Relaxed point defects in Ga2SnO4 (Ama2)

Each is one defect in a periodic cell, named by the atoms that it adds and removes. Nearby atoms may have rearranged, and its site needn't be the most stable one. Unless it was free, the lattice is the bulk crystal's, which may come from another functional.

One O vacancy (Ga16O31Sn8, charge +2), loosely relaxed in r2SCAN:
55
Lattice="8.4559 0 -5.1618 -8.4559 0 -5.1618 0 9.5676 -5.1618" pbc="T T T"
Sn -2.159 9.098 -13.065
Ga 0.399 6.433 -12.908
O -0.095 4.823 -12.181
O -0.586 7.806 -12.162
O 2.114 6.576 -12.138
O -3.621 7.79 -12.144
Ga 1.055 2.838 -10.469
Sn -2.14 4.403 -10.478
Sn 2.161 5.338 -10.536
Ga -3.753 7.928 -10.292
Ga -0.413 7.946 -10.329
Ga 4.519 7.982 -10.341
O -3.651 2.996 -9.572
O -0.514 3.101 -9.569
O 3.612 6.509 -9.585
O -4.8 6.571 -9.583
O 0.662 6.569 -9.613
O 0.021 9.561 -9.583
O 4.127 9.565 -9.571
O 2.238 1.812 -9.526
O -2.072 7.776 -9.495
O 6.219 7.769 -9.539
Sn 2.161 0.469 -7.906
Ga -3.835 3.174 -7.763
Ga -4.634 6.405 -7.773
Ga 0.498 6.368 -7.784
Sn -2.035 9.067 -7.798
Ga -0.401 3.131 -7.738
Ga 4.646 3.137 -7.714
Ga 3.801 6.434 -7.721
O 4.208 4.782 -7.069
O -4.782 1.803 -6.97
O 0.585 1.761 -6.992
O 3.623 1.773 -6.975
O -2.122 3.009 -6.973
O 0.121 4.734 -7.018
O -0.756 7.456 -6.972
O -3.677 7.77 -6.979
O 6.32 3.003 -6.927
O -4.254 4.786 -6.939
O 2.132 6.58 -6.926
Sn -2.145 4.22 -5.35
Sn 2.147 5.152 -5.336
Ga -1.058 6.73 -5.309
Ga -4.523 1.589 -5.171
Ga 0.428 1.617 -5.162
Ga 3.752 1.646 -5.124
O -4.144 0.001 -4.405
O -0.661 2.985 -4.444
O -3.607 3.055 -4.414
O 0.508 6.452 -4.414
O 2.077 1.821 -4.313
Sn 2.037 0.497 -2.636
Ga -0.495 3.192 -2.615
O 0.742 2.092 -1.799

One O vacancy (Ga16O31Sn8), loosely relaxed in r2SCAN:
55
Lattice="8.4559 0 -5.1618 -8.4559 0 -5.1618 0 9.5676 -5.1618" pbc="T T T"
Ga 0.423 6.497 -12.952
Sn -2.238 9.147 -12.996
O 0.032 4.83 -12.292
O -0.603 7.819 -12.15
O 2.109 6.592 -12.097
O -3.659 7.763 -12.148
Sn 2.092 5.224 -10.488
Sn -2.063 4.245 -10.406
Ga 0.304 1.257 -10.349
Ga -0.422 7.94 -10.326
Ga 4.748 7.929 -10.328
Ga -3.802 7.954 -10.306
O -0.653 2.717 -9.589
O -3.657 2.98 -9.562
O -4.801 6.589 -9.563
O 0.601 6.596 -9.568
O 3.702 6.582 -9.586
O 0.004 9.565 -9.591
O 4.28 9.557 -9.608
O 2.003 1.629 -9.534
O -2.113 7.795 -9.521
O 6.455 7.931 -9.533
Sn -2.06 9.13 -7.881
Sn 2.239 0.419 -7.83
Ga -0.423 3.073 -7.79
Ga 4.678 3.174 -7.754
Ga 3.774 6.394 -7.756
Ga -3.807 3.149 -7.729
Ga -4.656 6.426 -7.729
Ga 0.396 6.408 -7.737
O -0.021 4.736 -7.129
O -4.836 1.794 -6.999
O 0.605 1.755 -6.99
O 3.661 1.802 -6.983
O -4.23 4.788 -7.043
O 4.221 4.783 -7.031
O -3.623 7.777 -6.997
O -0.609 7.764 -6.984
O -2.112 2.991 -6.942
O 6.357 3.013 -6.947
O 2.097 6.567 -6.946
Sn -2.094 4.342 -5.32
Sn 2.065 5.321 -5.253
Ga -4.746 1.636 -5.169
Ga 0.422 1.622 -5.167
Ga -0.304 8.307 -5.189
Ga 3.803 1.611 -5.14
O -4.272 0.01 -4.449
O 2.112 1.763 -4.36
O -3.704 2.985 -4.423
O -0.604 2.964 -4.407
O 0.651 6.845 -4.43
Sn 2.056 0.433 -2.717
Ga -0.398 3.161 -2.576
O 0.601 1.801 -1.821

One O vacancy (Ga16O31Sn8, charge -2), loosely relaxed in r2SCAN:
55
Lattice="8.4559 0 -5.1618 -8.4559 0 -5.1618 0 9.5676 -5.1618" pbc="T T T"
Sn -2.111 9.2 -13.184
Ga 0.409 6.457 -12.915
O -0.006 4.805 -12.237
O -3.632 7.767 -12.2
O 2.091 6.598 -12.107
O -0.579 7.806 -12.116
Sn 2.161 5.176 -10.533
Sn -2.089 4.381 -10.416
Ga -3.696 7.911 -10.367
Ga 4.689 7.924 -10.381
Ga -0.39 7.923 -10.277
Ga 0.419 1.659 -10.242
O -0.361 0.043 -9.817
O 2.181 1.718 -9.666
O -0.596 3.114 -9.653
O -3.619 3.004 -9.555
O 0.599 6.506 -9.585
O -4.841 6.654 -9.624
O 3.575 6.654 -9.612
O 6.314 7.641 -9.48
O -2.071 7.651 -9.485
O -0.055 9.475 -9.334
Sn -2.085 9.176 -7.977
Ga 0.398 6.318 -7.76
Ga -4.702 6.445 -7.801
Ga 3.719 6.494 -7.785
Ga -0.216 2.924 -7.738
Ga -3.736 3.176 -7.719
Ga 4.578 3.195 -7.728
Sn 1.591 0.813 -7.565
O -4.357 4.784 -7.116
O 4.007 4.816 -7.112
O -4.7 1.788 -6.969
O -2.028 3.049 -6.979
O 0.13 4.666 -7.012
O -0.677 7.627 -7.019
O -3.654 7.751 -7.035
O 3.485 1.935 -6.899
O 6.275 3.092 -6.939
O 2.057 6.638 -6.933
Sn 2.131 5.196 -5.379
Sn -1.919 4.264 -5.287
Ga -0.501 7.881 -5.216
Ga 0.52 1.464 -5.145
Ga -4.566 1.599 -5.126
Ga 3.774 1.645 -5.089
O -3.812 0.046 -4.562
O 4.455 0.038 -4.53
O -0.569 2.882 -4.357
O -3.609 3.013 -4.379
O 0.588 6.612 -4.418
O 2.177 1.767 -4.127
Sn 2.097 0.486 -2.512
Ga -0.464 3.147 -2.55
O 0.572 1.834 -1.77

One O vacancy (Ga16O31Sn8, charge -1, atomic moments summing to 0.6 μB), loosely relaxed in r2SCAN:
55
Lattice="8.4559 0 -5.1618 -8.4559 0 -5.1618 0 9.5676 -5.1618" pbc="T T T"
Sn -2.202 9.168 -13.061
Ga 0.434 6.448 -12.944
O 0.108 4.793 -12.192
O -3.677 7.787 -12.152
O 2.111 6.602 -12.075
O -0.604 7.766 -12.149
Sn 2.05 5.219 -10.478
Sn -2.105 4.356 -10.431
Ga 0.145 1.334 -10.295
Ga -0.453 7.938 -10.329
Ga 4.809 7.908 -10.32
Ga -3.837 7.971 -10.31
O -3.639 2.985 -9.567
O -0.593 3.024 -9.607
O -4.822 6.587 -9.564
O 3.699 6.613 -9.586
O 0.005 9.563 -9.604
O 1.942 1.692 -9.531
O 0.558 6.584 -9.547
O -2.146 7.838 -9.524
O 6.513 7.871 -9.53
Sn 2.206 0.399 -7.9
Ga -0.432 3.121 -7.78
Ga 4.685 3.163 -7.764
Ga 3.773 6.411 -7.763
Sn -2.038 9.128 -7.839
Ga -3.798 3.145 -7.732
Ga -4.669 6.431 -7.729
Ga 0.38 6.409 -7.705
O -4.235 4.787 -7.073
O 4.232 4.788 -7.073
O -4.848 1.805 -6.996
O 0.6 1.796 -6.987
O 3.676 1.789 -6.992
O 6.368 3.071 -6.954
O -0.088 4.771 -7.029
O -3.611 7.766 -6.995
O -0.608 7.778 -6.972
O -2.117 2.985 -6.924
O 2.092 6.511 -6.949
Sn -2.052 4.347 -5.312
Sn 2.104 5.212 -5.274
Ga 0.451 1.623 -5.168
Ga 3.835 1.598 -5.151
Ga -4.81 1.659 -5.16
Ga -0.147 8.233 -5.132
O -4.397 0.002 -4.454
O 4.397 -0.001 -4.458
O 2.144 1.723 -4.364
O -3.698 2.954 -4.427
O -0.561 2.977 -4.387
O 0.592 6.542 -4.446
Sn 2.036 0.435 -2.678
Ga -0.375 3.159 -2.545
O 0.604 1.784 -1.813

One O vacancy (Ga16O31Sn8, charge +1, atomic moments summing to 0.8 μB), loosely relaxed in r2SCAN:
55
Lattice="8.4559 0 -5.1618 -8.4559 0 -5.1618 0 9.5676 -5.1618" pbc="T T T"
O 0.29 9.454 -14.821
Ga 0.423 6.361 -12.86
Sn -2.081 9.09 -12.906
O 0.123 4.696 -12.144
O -3.616 7.749 -12.116
O -0.61 7.725 -12.1
O 2.088 6.625 -12.046
Sn 2.116 5.185 -10.468
Ga 0.485 1.586 -10.299
Sn -1.98 4.252 -10.319
Ga -3.777 7.94 -10.282
Ga -0.326 8.023 -10.283
Ga 4.532 8.013 -10.266
O -4.482 9.536 -9.655
O -3.584 2.921 -9.566
O 6.272 8.064 -9.564
O 2.137 1.867 -9.475
O -4.753 6.577 -9.537
O 0.577 6.604 -9.538
O 3.63 6.594 -9.535
O -2.057 8.065 -9.537
O -0.573 2.834 -9.419
Sn 2.377 0.216 -8.132
Ga -3.813 3.162 -7.751
Ga 4.652 3.177 -7.747
Ga -4.702 6.4 -7.714
Ga 0.444 6.378 -7.722
Ga 3.74 6.437 -7.707
Sn -2.118 9.095 -7.707
Ga -0.312 2.978 -7.542
O -4.863 1.746 -7.067
O 3.715 1.725 -7.055
O 3.972 4.735 -7.086
O -2.127 3.135 -6.957
O -4.392 4.736 -7.024
O 0.248 4.692 -7.048
O -0.656 7.682 -6.955
O 6.341 3.084 -6.92
O 2.086 6.726 -6.858
O -3.708 7.803 -6.945
Ga 0.434 1.779 -5.47
Sn 2.091 5.165 -5.365
Ga -4.701 1.671 -5.223
Ga 3.751 1.713 -5.231
Sn -2.124 4.328 -5.235
Ga -0.439 7.903 -5.124
O 0.411 0.075 -4.587
O 3.779 0.017 -4.455
O 2.067 2.089 -4.458
O -3.616 2.941 -4.422
O -0.662 2.92 -4.391
O 0.464 6.486 -4.37
Sn 2.022 0.594 -3.045
Ga -0.427 3.124 -2.591
O 0.582 1.716 -1.84

One O vacancy (Ga16O31Sn8, charge -4), loosely relaxed in r2SCAN:
55
Lattice="8.4559 0 -5.1618 -8.4559 0 -5.1618 0 9.5676 -5.1618" pbc="T T T"
Sn -2.191 9.302 -13.319
Ga 0.482 6.562 -12.984
O 0.217 4.897 -12.189
O -3.516 7.572 -12.232
O -0.56 7.814 -12.154
O 2.131 6.722 -12.066
Sn 2.1 5.168 -10.601
Ga -3.512 7.802 -10.415
Ga -0.365 7.934 -10.357
Sn -2.328 4.364 -10.302
Ga 4.892 7.78 -10.325
Ga 0.1 1.598 -10.106
O 3.769 6.456 -9.634
O -4.766 6.687 -9.614
O 0.742 6.654 -9.576
O -0.697 3.261 -9.46
O 6.538 7.64 -9.471
O 4.337 9.376 -9.526
O -3.646 2.862 -9.438
O -1.932 7.507 -9.424
Sn 1.771 0.184 -8.824
Sn -2.012 9.21 -7.998
Ga 3.816 6.328 -7.794
Ga -4.697 6.527 -7.794
Ga 0.481 6.556 -7.755
Ga 4.632 3.001 -7.649
Ga -3.9 3.151 -7.627
Ga -0.464 3.289 -7.62
O -4.56 4.785 -7.161
O 4.038 4.646 -7.111
O 0.122 4.915 -7
O 2.171 6.61 -6.952
O -3.505 7.672 -6.99
O -0.507 7.891 -7.005
O -4.823 1.768 -6.88
O 6.363 3.212 -6.888
O 3.847 1.616 -6.831
O 0.461 1.993 -6.805
O -2.197 3.239 -6.845
Sn 1.97 5.183 -5.382
Ga -0.194 8.31 -5.168
O 7.105 0.426 -5.092
Ga 3.823 1.443 -5.055
Ga 0.47 1.642 -5.065
Ga -4.689 1.23 -5.018
Sn -2.221 4.233 -5.003
O -3.295 0.023 -4.943
O 0.535 6.459 -4.481
O -0.111 0.017 -4.426
O -3.719 2.806 -4.327
O -0.586 2.996 -4.254
O 2.149 1.699 -4.226
Sn 2.017 0.469 -2.388
Ga -0.372 3.273 -2.44
O 0.572 1.918 -1.668

One O vacancy (Ga16O31Sn8, charge -3, atomic moments summing to 0.5 μB), loosely relaxed in r2SCAN:
55
Lattice="8.4559 0 -5.1618 -8.4559 0 -5.1618 0 9.5676 -5.1618" pbc="T T T"
Sn -2.226 9.232 -13.252
Ga 0.466 6.545 -12.992
O 0.207 4.852 -12.294
O -3.611 7.685 -12.241
O -0.627 7.777 -12.188
O 2.108 6.691 -12.106
Sn 2.109 5.122 -10.646
Ga -3.604 7.92 -10.422
Ga -0.439 7.856 -10.376
Ga 4.663 7.852 -10.375
Sn -2.177 4.301 -10.23
Ga 0.317 1.434 -10.104
O -4.797 6.71 -9.657
O 0.633 6.527 -9.643
O 3.59 6.521 -9.645
O -0.106 9.483 -9.571
O 4.326 9.476 -9.565
O -0.646 3.022 -9.467
O -2.032 7.521 -9.461
O 6.254 7.518 -9.458
O -3.65 2.915 -9.425
Sn 2.101 0.352 -8.591
Sn -2.012 9.233 -8.093
Ga 0.457 6.417 -7.819
Ga 3.763 6.412 -7.819
Ga -4.705 6.547 -7.828
Ga -0.405 3.141 -7.633
Ga 4.621 3.134 -7.632
Ga -3.847 3.2 -7.608
O 3.993 4.761 -7.05
O -4.453 4.851 -7.134
O -0.623 7.692 -7.078
O 0.218 4.769 -7.046
O 2.11 6.661 -6.976
O -3.61 7.778 -7.026
O -2.134 3.201 -6.856
O 6.35 3.197 -6.854
O 0.494 1.804 -6.819
O 3.735 1.789 -6.818
O -4.806 1.855 -6.829
Sn 2.108 5.245 -5.404
Ga -0.63 7.926 -5.258
Sn -2.064 4.3 -5.067
O -3.219 0.126 -4.972
O 7.419 0.131 -4.979
Ga 3.772 1.546 -5.043
Ga 0.453 1.551 -5.046
Ga -4.569 1.432 -4.943
O 0.561 6.712 -4.497
O -0.586 2.917 -4.266
O -3.593 3.013 -4.305
O 2.111 1.699 -4.18
Ga -0.395 3.2 -2.447
Sn 2.105 0.513 -2.341
O 0.567 1.859 -1.666
